Relaxed point defects in Pb2BiIr3O11 (Pn-3)

Each is one defect in a periodic cell, named by the atoms that it adds and removes. Nearby atoms may have rearranged, and its site needn't be the most stable one. Unless it was free, the lattice is the bulk crystal's, which may come from another functional.

One O vacancy (Bi4Ir12O43Pb8), relaxed in r2SCAN:
67
Lattice="9.5309 0 0 0 9.5309 0 0 0 9.5309" pbc="T T T"
O 3.868 7.046 0.403
O 0.845 7.243 0.406
O 7.243 0.406 0.845
Ir 7.199 2.391 0.854
O 7.056 4.35 0.898
O 7.158 7.15 1.142
Pb 3.959 1.187 1.212
Pb 1.212 3.959 1.187
O 3.422 3.414 1.364
O 5.911 2.321 2.335
O 5.174 5.68 2.276
O 2.335 5.911 2.321
O 2.37 8.42 2.335
O 9.107 8.67 2.322
O 8.42 2.335 2.37
Ir 7.141 5.643 2.378
Ir 0.854 7.199 2.391
Ir 3.878 7.165 2.363
Ir 7.152 8.666 2.37
O 9.114 5.685 2.481
O 5.18 8.639 2.463
O 3.414 1.364 3.422
O 1.364 3.422 3.414
O 7.148 7.159 3.614
Pb 3.678 3.678 3.678
O 7.244 4.333 3.841
O 7.046 0.403 3.868
Ir 7.165 2.363 3.878
Pb 1.187 1.212 3.959
O 3.841 7.244 4.333
O 0.898 7.056 4.35
Bi 9.507 4.794 4.781
Bi 4.781 9.507 4.794
O 5.68 2.276 5.174
O 8.639 2.463 5.18
Ir 2.378 7.141 5.643
O 2.276 5.174 5.68
O 2.481 9.114 5.685
Pb 8.379 8.388 5.793
O 2.321 2.335 5.911
Pb 5.859 5.859 5.859
O 8.18 6.098 6.089
O 6.089 8.18 6.098
O 0.403 3.868 7.046
O 4.35 0.898 7.056
Ir 5.643 2.378 7.141
O 7.159 3.614 7.148
O 0.406 0.845 7.243
Ir 2.391 0.854 7.199
O 7.15 1.142 7.158
Ir 8.666 2.37 7.152
O 4.333 3.841 7.244
Ir 2.363 3.878 7.165
O 3.614 7.148 7.159
O 1.142 7.158 7.15
O 6.098 6.089 8.18
O 8.179 8.179 8.179
O 2.335 2.37 8.42
Pb 8.388 5.793 8.379
Pb 5.793 8.379 8.388
O 2.463 5.18 8.639
Ir 2.37 7.152 8.666
O 2.322 9.107 8.67
O 8.67 2.322 9.107
O 5.685 2.481 9.114
Bi 9.372 9.372 9.372
Bi 4.794 4.781 9.507
